Relaxed structures from a DFT study of BuSH adsorbed on hydroxylated monoclinic ZrO2(-111), with 4.5 bridging OH per nm²

They can include metastable forms and reference structures, such as a clean host or a free molecule. Learned potentials proposed many of the starting structures, and made any amorphous part.

A slab (C4H22O78SZr36), relaxed in r2SCAN+rVV10 with the first 45 atoms held:
141
Lattice="11.9703 0 0 -4.9808 11.1149 0 0 0 31" pbc="T T F"
H 0.136 2.003 5.001
H 6.455 5.707 5.001
H 0.808 9.414 5
H 7.439 2.711 5.131
H 1.79 6.416 5.131
H -3.862 10.115 5.135
O -0.314 2.757 5.399
O 6.005 6.461 5.4
O 0.357 10.167 5.4
O 7.946 3.331 5.665
O 2.297 7.037 5.664
O -3.355 10.739 5.665
O 10.665 0.424 6.316
O 5.014 4.129 6.315
O -0.636 7.834 6.316
O 4.149 0.677 6.63
O 8.146 0.699 6.563
Zr 9.684 2.355 6.648
O -1.501 4.382 6.631
O 2.496 4.404 6.561
Zr 4.033 6.059 6.648
O -3.155 8.109 6.562
O 4.819 8.087 6.63
Zr -1.617 9.764 6.647
Zr 3.741 2.632 7.046
Zr -1.91 6.337 7.046
Zr 4.411 10.042 7.046
Zr 6.226 0.108 7.101
Zr 0.575 3.813 7.1
Zr 6.894 7.518 7.101
O 1.75 2.014 7.175
O 8.07 5.719 7.178
O 2.42 9.424 7.178
Zr 0.501 0.4 7.405
Zr 6.821 4.106 7.405
Zr 1.17 7.811 7.405
O 5.89 2.14 7.743
O 0.24 5.845 7.743
O 6.559 9.55 7.743
O -0.659 2.231 8.026
O 5.661 5.936 8.027
O 0.011 9.641 8.027
O 8.57 3.07 8.241
O 2.919 6.775 8.241
O -2.731 10.48 8.24
O 3.796 3.018 8.977
O -1.862 6.7 8.997
O 4.471 10.427 8.99
O 6.684 0.181 9.306
O 1.023 3.907 9.311
O 7.358 7.597 9.331
O 0.24 0.31 9.544
O 6.568 4.026 9.543
O 0.911 7.725 9.544
Zr 5.564 2.027 9.837
Zr -0.098 5.737 9.85
Zr 6.228 9.443 9.857
O 4.252 0.462 10.027
O 4.919 7.879 10.018
O -1.408 4.165 10.057
Zr -0.271 2.333 10.155
Zr 6.04 6.042 10.173
Zr 0.389 9.743 10.168
Zr 8.614 3.535 10.286
Zr 2.969 7.269 10.256
Zr -2.678 10.959 10.251
O 9.752 1.724 10.438
O 4.087 5.446 10.405
O -1.567 9.127 10.402
Zr 8.424 0.159 10.579
Zr 2.775 3.877 10.566
Zr -2.874 7.561 10.606
O 1.8 1.874 10.846
O 8.099 5.551 10.924
O 2.456 9.29 10.886
O 7.293 1.982 11.075
O 1.65 5.709 11.109
O -3.997 9.4 11.118
O 4.556 2.939 11.407
O -1.099 6.608 11.46
O 5.213 10.305 11.458
O -0.183 2.822 12.174
O 6.08 6.519 12.202
O 0.433 10.17 12.191
O 3.33 7.372 12.395
O -2.298 11.072 12.385
O 8.937 3.599 12.5
O 8.114 0.058 12.691
O 2.456 3.752 12.663
O -3.222 7.451 12.712
Zr 1.563 1.767 12.998
Zr 2.183 9.187 13.028
Zr 7.815 5.46 13.053
O 0.257 0.184 13.213
Zr 2.14 5.796 13.318
O 0.94 7.586 13.337
Zr -3.552 9.497 13.322
Zr 7.72 2.016 13.389
Zr 4.577 3.254 13.352
O 6.587 3.86 13.439
Zr -1.064 6.966 13.409
Zr 5.261 10.723 13.403
O 5.713 1.432 13.616
Zr -1.233 3.575 13.748
O 0.205 5.182 13.817
O 4.18 5.234 13.78
Zr 4.961 7.266 13.793
O -1.473 8.92 13.797
Zr -0.689 10.957 13.768
O 9.812 1.6 13.934
O 6.501 8.935 13.883
O 3.304 1.783 14.144
O -2.338 5.418 14.083
O 3.997 9.192 14.104
O 0.488 2.522 14.696
O 6.705 6.335 14.78
O 1.093 10.055 14.76
O 3.029 6.855 15.039
O -2.674 10.555 15.02
H 7.196 7.042 15.214
H 1.63 10.717 15.218
H 1.852 0.195 15.41
H 0.94 3.002 15.393
H 2.573 7.605 15.439
O 7.706 1.989 15.468
H 6.883 2.245 15.894
H -0.466 6.117 16.008
H -1.764 7.333 16.055
H 9.049 2.692 16.169
H 8.638 5.301 16.354
S 10.176 3.454 16.518
H 0.396 8.431 16.512
C -1.022 6.797 16.666
C 9.262 4.907 17.157
C -0.066 7.809 17.281
C -1.773 5.975 17.711
H 0.725 7.305 17.841
H 8.618 4.526 17.949
H -0.593 8.474 17.969
H -2.373 6.659 18.321
H -1.052 5.51 18.393

A slab (C4H22O78SZr36), relaxed in r2SCAN+rVV10 with the first 45 atoms held:
141
Lattice="11.9703 0 0 -4.9808 11.1149 0 0 0 31" pbc="T T F"
H 0.136 2.003 5.001
H 6.455 5.707 5.001
H 0.808 9.414 5
H 7.439 2.711 5.131
H 1.79 6.416 5.131
H -3.862 10.115 5.135
O -0.314 2.757 5.399
O 6.005 6.461 5.4
O 0.357 10.167 5.4
O 7.946 3.331 5.665
O 2.297 7.037 5.664
O -3.355 10.739 5.665
O 10.665 0.424 6.316
O 5.014 4.129 6.315
O -0.636 7.834 6.316
O 4.149 0.677 6.63
O 8.146 0.699 6.563
Zr 9.684 2.355 6.648
O -1.501 4.382 6.631
O 2.496 4.404 6.561
Zr 4.033 6.059 6.648
O -3.155 8.109 6.562
O 4.819 8.087 6.63
Zr -1.617 9.764 6.647
Zr 3.741 2.632 7.046
Zr -1.91 6.337 7.046
Zr 4.411 10.042 7.046
Zr 6.226 0.108 7.101
Zr 0.575 3.813 7.1
Zr 6.894 7.518 7.101
O 1.75 2.014 7.175
O 8.07 5.719 7.178
O 2.42 9.424 7.178
Zr 0.501 0.4 7.405
Zr 6.821 4.106 7.405
Zr 1.17 7.811 7.405
O 5.89 2.14 7.743
O 0.24 5.845 7.743
O 6.559 9.55 7.743
O -0.659 2.231 8.026
O 5.661 5.936 8.027
O 0.011 9.641 8.027
O 8.57 3.07 8.241
O 2.919 6.775 8.241
O -2.731 10.48 8.24
O 3.798 3.009 8.988
O -1.852 6.72 8.985
O 4.465 10.425 8.994
O 6.692 0.197 9.325
O 1.036 3.898 9.314
O 7.351 7.611 9.32
O 0.242 0.317 9.545
O 6.56 4.016 9.545
O 0.912 7.725 9.547
Zr 5.566 2.027 9.844
Zr -0.087 5.734 9.842
Zr 6.219 9.45 9.863
O 4.248 0.464 10.009
O -1.404 4.169 10.006
O 4.912 7.873 10.015
Zr -0.283 2.34 10.166
Zr 6.036 6.046 10.165
Zr 0.391 9.753 10.17
Zr 8.619 3.559 10.256
Zr 2.968 7.259 10.263
Zr -2.679 10.966 10.257
O 9.743 1.731 10.422
O 4.09 5.427 10.415
O -1.557 9.136 10.418
Zr 8.442 0.152 10.608
Zr 2.775 3.862 10.582
Zr -2.878 7.571 10.577
O 1.777 1.873 10.882
O 8.093 5.584 10.872
O 2.448 9.284 10.89
O 7.308 1.993 11.121
O 1.65 5.693 11.109
O -3.994 9.411 11.111
O 4.538 2.876 11.44
O -1.115 6.58 11.436
O 5.213 10.297 11.468
O -0.214 2.848 12.191
O 6.089 6.529 12.192
O 0.442 10.245 12.196
O 8.989 3.684 12.387
O 3.341 7.353 12.393
O -2.306 11.078 12.393
O 8.091 0.045 12.719
O 2.445 3.748 12.69
O -3.211 7.457 12.676
Zr 1.529 1.774 13.014
Zr 7.84 5.493 13.013
Zr 2.194 9.183 13.024
O 0.935 7.577 13.247
O 0.268 0.183 13.27
Zr 7.757 2.095 13.315
O 6.582 3.886 13.251
Zr 2.115 5.784 13.326
Zr -3.543 9.493 13.312
Zr 4.595 3.258 13.378
Zr -1.052 6.969 13.37
Zr 5.257 10.68 13.459
O 9.826 1.561 13.756
Zr -1.357 3.564 13.757
O 4.187 5.215 13.8
Zr 4.969 7.242 13.781
O -1.471 8.922 13.775
O 6.516 8.875 13.825
Zr -0.683 10.946 13.787
O 5.836 1.494 13.867
O 0.191 5.187 13.869
O 3.315 1.761 14.127
O -2.33 5.479 14.113
O 3.982 9.146 14.115
O 0.37 2.55 14.79
O 6.712 6.265 14.765
O 1.04 9.94 14.758
O 8.635 3.165 15.034
O 2.985 6.83 15.035
O -2.628 10.538 15.032
H 0.885 3.2 15.28
H 7.219 6.91 15.271
H 1.544 10.528 15.329
H 1.939 0.188 15.446
H 8.179 3.929 15.406
H 2.527 7.585 15.421
H 8.05 0.558 15.855
H -0.233 0.829 15.855
S 5.948 10.941 16.274
H 5.616 1.267 16.422
H 9.834 1.914 16.697
C 8.289 0.456 16.922
C 9.722 0.915 17.118
H 3.198 10.51 17.175
C 5.861 1.002 17.455
H 7.53 2.358 17.542
H 0.651 11.058 17.601
C 7.325 1.303 17.747
H 5.2 1.576 18.106
H 9.98 0.934 18.178
H 7.536 1.143 18.81

A slab (C4H22O78SZr36), relaxed in r2SCAN+rVV10 with the first 45 atoms held:
141
Lattice="11.9703 0 0 -4.9808 11.1149 0 0 0 31" pbc="T T F"
H 0.136 2.003 5.001
H 6.455 5.707 5.001
H 0.808 9.414 5
H 7.439 2.711 5.131
H 1.79 6.416 5.131
H -3.862 10.115 5.135
O -0.314 2.757 5.399
O 6.005 6.461 5.4
O 0.357 10.167 5.4
O 7.946 3.331 5.665
O 2.297 7.037 5.664
O -3.355 10.739 5.665
O 10.665 0.424 6.316
O 5.014 4.129 6.315
O -0.636 7.834 6.316
O 4.149 0.677 6.63
O 8.146 0.699 6.563
Zr 9.684 2.355 6.648
O -1.501 4.382 6.631
O 2.496 4.404 6.561
Zr 4.033 6.059 6.648
O -3.155 8.109 6.562
O 4.819 8.087 6.63
Zr -1.617 9.764 6.647
Zr 3.741 2.632 7.046
Zr -1.91 6.337 7.046
Zr 4.411 10.042 7.046
Zr 6.226 0.108 7.101
Zr 0.575 3.813 7.1
Zr 6.894 7.518 7.101
O 1.75 2.014 7.175
O 8.07 5.719 7.178
O 2.42 9.424 7.178
Zr 0.501 0.4 7.405
Zr 6.821 4.106 7.405
Zr 1.17 7.811 7.405
O 5.89 2.14 7.743
O 0.24 5.845 7.743
O 6.559 9.55 7.743
O -0.659 2.231 8.026
O 5.661 5.936 8.027
O 0.011 9.641 8.027
O 8.57 3.07 8.241
O 2.919 6.775 8.241
O -2.731 10.48 8.24
O 3.798 3.016 8.986
O -1.855 6.721 8.993
O 4.468 10.42 8.989
O 6.687 0.194 9.315
O 1.031 3.905 9.319
O 7.362 7.606 9.326
O 0.241 0.312 9.545
O 6.562 4.021 9.547
O 0.912 7.727 9.546
Zr 5.562 2.03 9.844
Zr 6.236 9.437 9.845
Zr -0.101 5.744 9.86
O 4.245 0.466 10.004
O -1.409 4.167 10.012
O 4.918 7.874 10.009
Zr -0.284 2.342 10.162
Zr 6.041 6.048 10.17
Zr 0.387 9.75 10.167
Zr 8.617 3.553 10.262
Zr 2.971 7.261 10.258
Zr -2.681 10.969 10.256
O 9.741 1.722 10.416
O 4.093 5.432 10.419
O -1.557 9.141 10.421
Zr 8.426 0.157 10.583
Zr 2.772 3.867 10.578
Zr -2.858 7.562 10.609
O 1.772 1.881 10.872
O 8.097 5.578 10.892
O 2.45 9.284 10.882
O 7.298 1.988 11.111
O 1.654 5.704 11.112
O -3.992 9.404 11.121
O 4.537 2.878 11.44
O 5.211 10.288 11.443
O -1.11 6.583 11.463
O -0.229 2.833 12.189
O 6.088 6.54 12.197
O 0.463 10.269 12.187
O 8.984 3.638 12.392
O 3.347 7.372 12.395
O -2.313 11.101 12.386
O 8.099 0.047 12.693
O 2.443 3.756 12.681
O -3.213 7.454 12.721
Zr 1.523 1.787 13.014
Zr 7.844 5.478 13.023
Zr 2.196 9.188 13.013
O 0.268 0.181 13.264
Zr 7.764 2.079 13.329
O 6.584 3.878 13.263
Zr 2.109 5.792 13.312
O 0.937 7.594 13.254
Zr -3.537 9.504 13.318
Zr 4.596 3.266 13.376
Zr 5.269 10.665 13.381
Zr -1.056 6.974 13.453
O -1.458 8.972 13.707
O 9.841 1.51 13.807
Zr -1.352 3.53 13.775
O 4.18 5.222 13.801
Zr 4.97 7.245 13.787
Zr -0.686 10.975 13.76
O 5.839 1.488 13.871
O 0.206 5.182 13.866
O 6.508 8.904 13.87
O 3.317 1.776 14.118
O -2.333 5.429 14.093
O 3.986 9.171 14.123
O 0.393 2.562 14.761
O 6.71 6.268 14.767
O 1.041 9.963 14.786
O 8.636 3.122 15.041
O 2.993 6.847 15.037
O -2.628 10.541 15.028
H 0.901 3.228 15.238
H 7.225 6.907 15.272
H 1.55 10.62 15.274
H 1.903 0.172 15.441
H 8.177 3.876 15.428
H 2.566 7.63 15.403
H 0.09 8.433 16.026
S -0.862 7.503 16.262
H -1.162 4.665 16.37
H 0.986 5.967 16.424
H 10.816 2.249 17.121
C 0.144 6.214 17.073
C -0.727 4.994 17.321
H 0.937 3.625 17.369
C 0.042 3.846 17.964
H -1.58 5.265 17.953
H 0.527 6.616 18.012
C -0.808 2.59 18.099
H -0.246 1.777 18.561
H 10.28 2.782 18.715
H 0.409 4.163 18.946

A slab (C4H22O78SZr36), relaxed in r2SCAN+rVV10 with the first 45 atoms held:
141
Lattice="11.9703 0 0 -4.9808 11.1149 0 0 0 31" pbc="T T F"
H 0.136 2.003 5.001
H 6.455 5.707 5.001
H 0.808 9.414 5
H 7.439 2.711 5.131
H 1.79 6.416 5.131
H -3.862 10.115 5.135
O -0.314 2.757 5.399
O 6.005 6.461 5.4
O 0.357 10.167 5.4
O 7.946 3.331 5.665
O 2.297 7.037 5.664
O -3.355 10.739 5.665
O 10.665 0.424 6.316
O 5.014 4.129 6.315
O -0.636 7.834 6.316
O 4.149 0.677 6.63
O 8.146 0.699 6.563
Zr 9.684 2.355 6.648
O -1.501 4.382 6.631
O 2.496 4.404 6.561
Zr 4.033 6.059 6.648
O -3.155 8.109 6.562
O 4.819 8.087 6.63
Zr -1.617 9.764 6.647
Zr 3.741 2.632 7.046
Zr -1.91 6.337 7.046
Zr 4.411 10.042 7.046
Zr 6.226 0.108 7.101
Zr 0.575 3.813 7.1
Zr 6.894 7.518 7.101
O 1.75 2.014 7.175
O 8.07 5.719 7.178
O 2.42 9.424 7.178
Zr 0.501 0.4 7.405
Zr 6.821 4.106 7.405
Zr 1.17 7.811 7.405
O 5.89 2.14 7.743
O 0.24 5.845 7.743
O 6.559 9.55 7.743
O -0.659 2.231 8.026
O 5.661 5.936 8.027
O 0.011 9.641 8.027
O 8.57 3.07 8.241
O 2.919 6.775 8.241
O -2.731 10.48 8.24
O 3.799 3.014 8.982
O -1.863 6.699 8.993
O 4.472 10.422 8.987
O 6.684 0.191 9.309
O 1.024 3.905 9.317
O 7.356 7.596 9.326
O 0.238 0.312 9.547
O 6.57 4.022 9.545
O 0.907 7.722 9.542
Zr 5.557 2.03 9.836
Zr -0.093 5.739 9.847
Zr 6.232 9.441 9.854
O 4.251 0.464 10.023
O 4.919 7.876 10.02
O -1.405 4.166 10.062
Zr -0.272 2.335 10.179
Zr 6.038 6.041 10.174
Zr 0.384 9.743 10.167
Zr 8.623 3.547 10.28
Zr 2.969 7.264 10.256
Zr -2.683 10.963 10.255
O 9.741 1.726 10.437
O 4.089 5.44 10.405
O -1.568 9.131 10.402
Zr 8.426 0.148 10.565
Zr 2.774 3.872 10.573
Zr -2.878 7.565 10.597
O 1.802 1.874 10.851
O 8.096 5.556 10.919
O 2.448 9.283 10.875
O 7.294 1.99 11.1
O 1.652 5.707 11.108
O -4.001 9.401 11.112
O 4.566 2.93 11.42
O -1.104 6.615 11.441
O 5.206 10.301 11.45
O -0.196 2.786 12.2
O 6.078 6.512 12.207
O 0.43 10.188 12.189
O 3.334 7.367 12.394
O -2.307 11.066 12.388
O 8.94 3.62 12.502
O 8.093 0.041 12.664
O 2.457 3.751 12.662
O -3.223 7.46 12.696
Zr 1.551 1.766 13.011
Zr 2.182 9.179 13.022
Zr 7.816 5.471 13.056
O 0.246 0.169 13.217
Zr 7.724 2.015 13.292
Zr 2.133 5.792 13.322
O 0.937 7.586 13.305
Zr -3.562 9.495 13.327
Zr 4.58 3.255 13.365
Zr -1.068 6.976 13.385
Zr 5.25 10.718 13.395
O 6.598 3.853 13.451
O 5.755 1.438 13.69
Zr -1.24 3.609 13.816
O 0.186 5.204 13.788
O 4.18 5.227 13.787
Zr 4.961 7.267 13.797
O -1.478 8.925 13.807
Zr -0.69 10.951 13.772
O 9.729 1.573 13.927
O 6.487 8.924 13.872
O 3.322 1.77 14.13
O -2.344 5.458 14.087
O 3.987 9.197 14.106
O 0.496 2.538 14.671
O 6.694 6.318 14.781
O 1.08 10.016 14.754
O 3.023 6.86 15.03
O -2.686 10.561 15.018
H 7.198 6.954 15.301
H 1.605 10.642 15.267
H 1.841 0.196 15.419
H 2.568 7.607 15.435
O 7.705 2.082 15.558
H 0.707 2.771 15.578
H 6.964 2.544 15.965
H 8.566 2.487 15.953
H -0.758 6.123 16.124
S 10.225 3.445 16.428
H 8.747 5.344 16.354
H -2.613 7.761 16.378
H -0.263 8.654 16.476
C 9.57 5.051 17.008
C -1.351 6.152 17.049
C -1.961 7.537 17.234
C -0.91 8.63 17.357
H -1.372 9.614 17.443
H -0.635 5.946 17.853
H 9.163 4.888 18.009
H -2.609 7.535 18.117
H -0.279 8.466 18.234
